Relaxed structures: Fd-3m LaRh2(111) on Fm-3m Li2S(111)

4 cells of LaRh2(111) on 7 of Li2S(111), with [01-1] along [2-31]; the film is strained by −1.8% and −1.8% in the plane and +1.7% along its normal. The learned potential PET-MAD placed the film on the substrate, for up to three pairs of terminations. DFT then relaxed up to 6 Å on each side of the interface, with the rest of the substrate held and the rest of the film rigid, and the same atoms of each slab alone.

The interface (24 La, 84 Li, 48 Rh and 42 S atoms), relaxed in r2SCAN+rVV10:
198
Lattice="-2.001 10.3977 0 -8.0042 -6.9318 0 0 0 44.8" pbc="T T F"
Li -6 -3.464 6.52
Li -8.001 0.002 6.52
Li -3.998 0.002 6.52
Li -10.002 3.468 6.52
Li -6 3.468 6.52
Li -1.997 3.468 6.52
Li -3.998 6.934 6.52
S -8.001 -2.309 7.181
S -3.998 -2.309 7.181
S -6 1.157 7.181
S -1.998 1.157 7.181
S -8.001 4.623 7.181
S -3.998 4.623 7.181
S -1.997 8.089 7.181
Li -8 -4.619 8.026
Li -5.999 -1.153 8.026
Li -1.997 -1.153 8.026
Li -8 2.313 8.026
Li -3.998 2.313 8.026
Li -5.999 5.779 8.026
Li -1.997 5.779 8.026
Li -8.003 -2.311 9.637
Li -4.001 -2.311 9.637
Li -6.002 1.155 9.637
Li -2 1.155 9.637
Li -8.003 4.621 9.637
Li -4.001 4.621 9.637
Li -2 8.086 9.637
S -8.003 -4.621 10.465
S -6.002 -1.155 10.465
S -2 -1.155 10.465
S -8.003 2.311 10.465
S -4.001 2.311 10.465
S -6.002 5.777 10.465
S -2 5.777 10.465
Li -6.003 -3.466 11.265
Li -8.004 0 11.265
Li -4.002 0 11.265
Li 0 0 11.265
Li -6.003 3.466 11.265
Li -2.001 3.466 11.265
Li -4.002 6.932 11.265
Li -8.004 -4.621 12.899
Li -6.003 -1.155 12.899
Li -2.001 -1.155 12.899
Li -8.004 2.311 12.899
Li -4.002 2.311 12.899
Li -6.003 5.777 12.899
Li -2.001 5.777 12.899
S -6.003 -3.466 13.716
S -8.004 0 13.716
S -4.002 0 13.716
S 0 0 13.716
S -6.003 3.466 13.716
S -2.001 3.466 13.716
S -4.002 6.932 13.716
Li -8.004 -2.311 14.532
Li -4.002 -2.311 14.532
Li -6.003 1.155 14.532
Li -2.001 1.155 14.532
Li -8.004 4.621 14.532
Li -4.002 4.621 14.532
Li -2.001 8.087 14.532
Li -6.003 -3.466 16.166
Li -8.004 0 16.166
Li -4.002 0 16.166
Li 0 0 16.166
Li -6.003 3.466 16.166
Li -2.001 3.466 16.166
Li -4.002 6.932 16.166
S -8.004 -2.311 16.983
S -4.002 -2.311 16.983
S -6.003 1.155 16.983
S -2.001 1.155 16.983
S -8.004 4.621 16.983
S -4.002 4.621 16.983
S -2.001 8.087 16.983
Li -8.004 -4.621 17.8
Li -6.003 -1.155 17.8
Li -2.001 -1.155 17.8
Li -8.004 2.311 17.8
Li -4.002 2.311 17.8
Li -6.003 5.777 17.8
Li -2.001 5.777 17.8
Li -8.004 -2.311 19.434
Li -4.002 -2.311 19.434
Li -6.003 1.155 19.434
Li -2.001 1.155 19.434
Li -8.004 4.621 19.434
Li -4.002 4.621 19.434
Li -2.001 8.087 19.434
S -1.997 -1.137 20.233
S -7.96 2.317 20.235
S -1.983 5.781 20.223
S -8.017 -4.628 20.292
S -6.021 -1.171 20.261
S -3.989 2.282 20.297
S -6.025 5.774 20.273
Li -4.053 -0.065 21.023
Li -9.919 3.444 21.007
Li -2.004 3.506 21.019
Li -3.998 6.896 20.984
Li -6.023 -3.451 21.134
Li -7.993 0.04 21.068
Li -5.976 3.488 21.093
Li -1.966 1.17 22.553
Li -1.979 -1.259 22.656
Li -6.04 -1.063 22.745
Li -7.875 2.343 22.707
Li -1.768 5.663 22.672
Li -4.254 2.222 22.798
Li -6.159 5.675 22.79
Li -7.825 -4.563 22.918
S -3.946 6.879 23.334
S -3.902 -0.03 23.44
S -0.056 -0.006 23.359
S -1.999 3.37 23.419
S -7.96 0.042 23.517
S -5.979 -3.42 23.713
S -6.006 3.489 23.657
Li -1.957 8.116 23.739
Li -3.904 4.602 23.817
Li -3.947 -2.34 23.864
Li -5.754 1.484 25.591
Li -1.6 4.742 25.603
Rh -7.417 -4.253 25.697
Rh -3.8 -0.715 25.742
Rh -8.558 0.599 25.743
La -8.344 3.497 25.822
Rh -5.106 4.071 25.825
Li -6.764 6.23 25.8
La -2.44 1.741 25.992
La -6.579 -1.543 26.107
La -3.697 7.231 26.281
Rh -3.216 4.452 27.749
Rh -0.203 1.056 27.821
Rh -8.68 -3.28 27.859
Rh -4.183 -2.43 27.876
Rh -2.22 -0.66 27.917
Rh -1.228 6.226 27.918
Rh -1.72 8.82 27.892
Rh -6.18 -4.168 27.998
Rh -4.724 0.163 28.007
Rh -7.218 1.037 27.965
Rh -5.199 2.746 27.975
Rh -5.665 5.359 27.984
La -7.717 3.632 29.434
La -2.689 1.932 29.486
La -6.725 -1.58 29.56
La -3.694 7.086 29.595
Rh -0.698 -0.384 30.124
Rh -1.724 4.78 30.111
Rh -4.687 -3.851 30.167
Rh -5.707 1.341 30.176
La -7.699 -4.465 30.712
La -3.689 -0.961 30.717
La -8.706 0.765 30.724
La -4.716 4.205 30.731
Rh -5.706 -2.715 32.383
Rh -8.207 -1.848 32.382
Rh -6.207 -0.116 32.382
Rh -1.704 0.751 32.383
Rh -4.205 1.618 32.382
Rh -6.707 2.484 32.383
Rh -9.208 3.351 32.382
Rh -2.205 3.35 32.382
Rh -7.207 5.083 32.382
Rh -2.705 5.95 32.383
Rh -5.206 6.817 32.382
Rh -3.205 8.549 32.382
La -7.71 -4.45 34.022
La -3.708 -0.985 34.022
La -8.71 0.748 34.022
La -4.708 4.214 34.022
Rh -6.707 -1.562 34.673
Rh -2.705 1.904 34.673
Rh -7.707 3.637 34.673
Rh -3.705 7.103 34.673
La -4.707 -3.873 35.101
La -0.704 -0.407 35.101
La -5.707 1.326 35.101
La -1.705 4.792 35.101
Rh -6.711 -5.582 36.846
Rh -2.709 -2.116 36.846
Rh -5.181 -1.267 36.84
Rh -7.712 -0.383 36.846
Rh -1.179 2.199 36.84
Rh -3.709 3.083 36.846
Rh -6.181 3.932 36.84
Rh -2.179 7.398 36.84
Rh -7.21 -3.016 36.851
Rh -3.208 0.449 36.851
Rh -8.211 2.182 36.851
Rh -4.209 5.648 36.851
La -4.713 -3.864 38.328
La -0.711 -0.398 38.328
La -5.713 1.335 38.328
La -1.711 4.801 38.328

The strained slab of Fd-3m LaRh2(111) alone (24 La and 48 Rh atoms), relaxed in r2SCAN+rVV10:
72
Lattice="-2.001 10.3977 0 -8.0042 -6.9318 0 0 0 25.6" pbc="T T F"
Rh -7.677 -4.446 6.523
Rh -3.675 -0.98 6.523
Rh -8.678 0.753 6.523
Rh -4.675 4.218 6.523
La -6.685 -1.57 6.806
La -2.683 1.896 6.806
La -7.685 3.629 6.806
La -3.683 7.095 6.806
Rh -8.183 -5.905 8.626
Rh -6.171 -4.169 8.62
Rh -8.689 -3.297 8.621
Rh -4.181 -2.44 8.626
Rh -9.183 -0.706 8.626
Rh -2.169 -0.703 8.62
Rh -4.687 0.169 8.621
Rh -7.171 1.03 8.62
Rh -9.689 1.902 8.621
Rh -5.181 2.759 8.626
Rh -3.169 4.496 8.62
Rh -5.687 5.368 8.621
La -6.68 -1.568 10.269
La -2.678 1.898 10.269
La -7.68 3.631 10.269
La -3.678 7.096 10.269
Rh -4.676 -3.871 10.847
Rh -0.674 -0.405 10.847
Rh -5.677 1.328 10.847
Rh -1.675 4.794 10.847
La -7.678 -4.452 11.417
La -3.676 -0.986 11.417
La -8.679 0.747 11.417
La -4.677 4.213 11.417
Rh -5.679 -2.723 13.098
Rh -8.18 -1.856 13.097
Rh -6.179 -0.124 13.098
Rh -1.677 0.742 13.098
Rh -4.177 1.61 13.097
Rh -6.679 2.475 13.098
Rh -9.18 3.343 13.097
Rh -2.177 3.342 13.098
Rh -7.179 5.075 13.098
Rh -2.677 5.941 13.098
Rh -5.178 6.809 13.097
Rh -3.177 8.541 13.098
La -7.682 -4.459 14.738
La -3.68 -0.993 14.738
La -8.682 0.74 14.738
La -4.68 4.206 14.738
Rh -6.679 -1.57 15.388
Rh -2.677 1.896 15.388
Rh -7.679 3.629 15.388
Rh -3.677 7.095 15.388
La -4.679 -3.881 15.816
La -0.677 -0.415 15.816
La -5.679 1.318 15.816
La -1.677 4.784 15.816
Rh -6.683 -5.59 17.562
Rh -7.182 -3.025 17.567
Rh -2.681 -2.125 17.562
Rh -5.153 -1.275 17.555
Rh -7.684 -0.392 17.562
Rh -3.18 0.441 17.567
Rh -8.183 2.174 17.567
Rh -1.151 2.191 17.555
Rh -3.682 3.074 17.562
Rh -6.153 3.924 17.555
Rh -4.181 5.64 17.567
Rh -2.151 7.389 17.555
La -4.685 -3.872 19.043
La -0.683 -0.406 19.043
La -5.686 1.327 19.043
La -1.684 4.793 19.043

The interface (24 La, 84 Li, 48 Rh and 42 S atoms), relaxed in r2SCAN+rVV10:
198
Lattice="-2.001 10.3977 0 -8.0042 -6.9318 0 0 0 46.08" pbc="T T F"
Li -6 -3.464 7.107
Li -8.001 0.002 7.107
Li -3.998 0.002 7.107
Li -10.002 3.468 7.107
Li -6 3.468 7.107
Li -1.997 3.468 7.107
Li -3.998 6.934 7.107
S -8.001 -2.309 7.767
S -3.998 -2.309 7.767
S -6 1.157 7.767
S -1.998 1.157 7.767
S -8.001 4.623 7.767
S -3.998 4.623 7.767
S -1.997 8.089 7.767
Li -8 -4.619 8.612
Li -5.999 -1.153 8.612
Li -1.997 -1.153 8.612
Li -8 2.313 8.612
Li -3.998 2.313 8.612
Li -5.999 5.779 8.612
Li -1.997 5.779 8.612
Li -8.003 -2.311 10.224
Li -4.001 -2.311 10.224
Li -6.002 1.155 10.224
Li -2 1.155 10.224
Li -8.003 4.621 10.224
Li -4.001 4.621 10.224
Li -2 8.086 10.224
S -8.003 -4.621 11.051
S -6.002 -1.155 11.051
S -2 -1.155 11.051
S -8.003 2.311 11.051
S -4.001 2.311 11.051
S -6.002 5.777 11.051
S -2 5.777 11.051
Li -6.003 -3.466 11.851
Li -8.004 0 11.851
Li -4.002 0 11.851
Li 0 0 11.851
Li -6.003 3.466 11.851
Li -2.001 3.466 11.851
Li -4.002 6.932 11.851
Li -8.004 -4.621 13.485
Li -6.003 -1.155 13.485
Li -2.001 -1.155 13.485
Li -8.004 2.311 13.485
Li -4.002 2.311 13.485
Li -6.003 5.777 13.485
Li -2.001 5.777 13.485
S -6.003 -3.466 14.302
S -8.004 0 14.302
S -4.002 0 14.302
S 0 0 14.302
S -6.003 3.466 14.302
S -2.001 3.466 14.302
S -4.002 6.932 14.302
Li -8.004 -2.311 15.119
Li -4.002 -2.311 15.119
Li -6.003 1.155 15.119
Li -2.001 1.155 15.119
Li -8.004 4.621 15.119
Li -4.002 4.621 15.119
Li -2.001 8.087 15.119
Li -6.003 -3.466 16.753
Li -8.004 0 16.753
Li -4.002 0 16.753
Li 0 0 16.753
Li -6.003 3.466 16.753
Li -2.001 3.466 16.753
Li -4.002 6.932 16.753
S -8.004 -2.311 17.57
S -4.002 -2.311 17.57
S -6.003 1.155 17.57
S -2.001 1.155 17.57
S -8.004 4.621 17.57
S -4.002 4.621 17.57
S -2.001 8.087 17.57
Li -8.004 -4.621 18.387
Li -6.003 -1.155 18.387
Li -2.001 -1.155 18.387
Li -8.004 2.311 18.387
Li -4.002 2.311 18.387
Li -6.003 5.777 18.387
Li -2.001 5.777 18.387
Li -8.004 -2.311 20.02
Li -4.002 -2.311 20.02
Li -6.003 1.155 20.02
Li -2.001 1.155 20.02
Li -8.004 4.621 20.02
Li -4.002 4.621 20.02
Li -2.001 8.087 20.02
S -6.014 -1.179 20.816
S -2.02 -1.134 20.822
S -7.996 2.297 20.814
S -5.989 5.759 20.793
S -8.023 -4.638 20.944
S -3.992 2.334 20.857
S -1.965 5.782 20.876
Li -5.919 -3.509 21.623
Li -4.049 0.032 21.595
Li -7.973 0.028 21.687
Li -9.965 3.352 21.678
Li -6.064 3.482 21.706
Li -2.047 3.534 21.669
Li -3.998 6.897 21.668
Li -7.95 -2.407 23.134
Li -1.907 1.203 23.076
Li -2.146 -1.325 23.278
Li -5.786 -1.052 23.269
Li -8.012 2.197 23.29
Li -6.005 5.756 23.293
Li -4.144 2.55 23.369
Li -2.047 5.944 23.575
Li -7.557 -4.967 23.727
S -5.902 -3.366 24.008
S -3.939 0.177 23.981
S -7.837 -0.156 24.113
S -1.84 3.391 24.104
S -4.122 6.919 24.054
S -2.158 10.146 24.091
S -6.182 3.548 24.155
Li -4.016 -2.462 25.521
Li -3.101 8.307 25.747
Li -5.705 -0.105 25.822
Li -7.225 5.221 25.783
Li -5.072 2.457 25.871
La -2.187 0.892 26.302
La -7.628 -2.619 26.379
La -8.168 2.138 26.465
La -3.916 5.296 26.478
Rh -2.6 -2.12 27.987
Rh -5.133 -1.463 27.981
Rh -5.56 1.2 28.05
Rh -3.51 2.841 28.027
Rh -8.476 4.708 28.005
Rh -6.433 6.428 28.015
Rh -2.106 7.324 28.003
Rh -7.643 -0.422 28.119
Rh -5.985 3.764 28.098
Rh -2.475 9.949 28.091
Rh -0.86 2.223 28.17
Rh -1.66 4.775 28.201
La -3.119 0.327 29.595
La -6.97 -3.155 29.703
La -8.055 2.088 29.785
La -4.056 5.588 29.774
Rh -6.047 -0.254 30.247
Rh -7.027 4.985 30.239
Rh -3.076 8.44 30.231
Rh -2.073 3.229 30.316
La -8.09 -6.004 30.913
La -4.036 -2.509 30.905
La -9.035 -0.822 30.921
La -5.037 2.663 30.897
Rh -6.061 -4.287 32.503
Rh -8.562 -3.42 32.502
Rh -6.561 -1.688 32.503
Rh -2.059 -0.821 32.503
Rh -4.56 0.046 32.502
Rh -7.061 0.912 32.503
Rh -9.562 1.779 32.502
Rh -2.559 1.778 32.503
Rh -7.562 3.511 32.503
Rh -3.059 4.378 32.503
Rh -5.56 5.245 32.502
Rh -3.559 6.977 32.503
La -8.062 -6.025 34.18
La -4.06 -2.559 34.18
La -9.063 -0.826 34.18
La -5.061 2.64 34.18
Rh -7.06 -3.135 34.741
Rh -3.058 0.331 34.741
Rh -8.061 2.064 34.741
Rh -4.059 5.529 34.741
La -6.061 -0.25 35.393
La -2.058 3.216 35.393
La -7.061 4.949 35.393
La -3.059 8.415 35.393
Rh -7.549 -4.572 36.975
Rh -5.569 -2.848 36.975
Rh -8.054 -1.991 36.981
Rh -3.547 -1.106 36.975
Rh -8.55 0.627 36.975
Rh -1.567 0.617 36.975
Rh -4.052 1.475 36.981
Rh -6.57 2.35 36.975
Rh -9.055 3.208 36.981
Rh -4.548 4.092 36.975
Rh -2.568 5.816 36.975
Rh -5.053 6.674 36.981
La -6.061 -0.251 38.833
La -2.059 3.215 38.833
La -7.062 4.948 38.833
La -3.06 8.414 38.833
Rh -8.062 -6.016 39.047
Rh -4.06 -2.551 39.047
Rh -9.063 -0.818 39.047
Rh -5.061 2.648 39.047

The strained slab of Fd-3m LaRh2(111) alone (24 La and 48 Rh atoms), relaxed in r2SCAN+rVV10:
72
Lattice="-2.001 10.3977 0 -8.0042 -6.9318 0 0 0 25.6" pbc="T T F"
La -7.191 -3.02 6.563
La -3.193 0.439 6.564
La -8.204 2.179 6.562
La -4.194 5.646 6.562
Rh -4.967 -1.272 8.014
Rh -0.966 2.198 8.013
Rh -5.969 3.927 8.012
Rh -1.964 7.396 8.007
Rh -4.695 -3.886 8.09
Rh -7.566 -0.609 8.089
Rh -0.696 -0.417 8.092
Rh -5.703 1.313 8.095
Rh -3.567 2.858 8.091
Rh -8.567 4.599 8.09
Rh -1.702 4.78 8.093
Rh -4.563 8.063 8.089
La -7.053 -3.105 9.791
La -3.05 0.361 9.794
La -8.056 2.094 9.792
La -4.053 5.56 9.791
Rh -6.039 -0.213 10.258
Rh -2.037 3.254 10.258
Rh -7.039 4.986 10.258
Rh -3.037 8.452 10.258
La -8.045 -5.986 10.886
La -4.044 -2.522 10.885
La -9.047 -0.789 10.884
La -5.046 2.678 10.885
Rh -6.04 -4.271 12.511
Rh -8.541 -3.403 12.51
Rh -6.541 -1.671 12.511
Rh -2.038 -0.805 12.511
Rh -4.539 0.063 12.51
Rh -7.041 0.928 12.511
Rh -9.542 1.796 12.51
Rh -2.539 1.795 12.511
Rh -7.541 3.528 12.511
Rh -3.039 4.394 12.511
Rh -5.54 5.262 12.51
Rh -3.539 6.994 12.511
La -8.042 -6.008 14.188
La -4.04 -2.542 14.188
La -9.042 -0.809 14.188
La -5.04 2.657 14.188
Rh -7.04 -3.119 14.749
Rh -3.038 0.347 14.749
Rh -8.04 2.08 14.749
Rh -4.038 5.546 14.749
La -6.04 -0.233 15.401
La -2.038 3.233 15.401
La -7.041 4.966 15.401
La -3.038 8.431 15.401
Rh -7.529 -4.556 16.983
Rh -5.549 -2.832 16.983
Rh -8.034 -1.975 16.989
Rh -3.526 -1.09 16.983
Rh -8.529 0.643 16.983
Rh -1.547 0.634 16.983
Rh -4.031 1.491 16.989
Rh -6.549 2.367 16.983
Rh -9.034 3.224 16.989
Rh -4.527 4.109 16.983
Rh -2.547 5.833 16.983
Rh -5.032 6.69 16.989
La -6.041 -0.235 18.841
La -2.039 3.231 18.841
La -7.041 4.964 18.841
La -3.039 8.43 18.841
Rh -8.042 -6 19.054
Rh -4.04 -2.534 19.054
Rh -9.042 -0.801 19.054
Rh -5.04 2.665 19.054
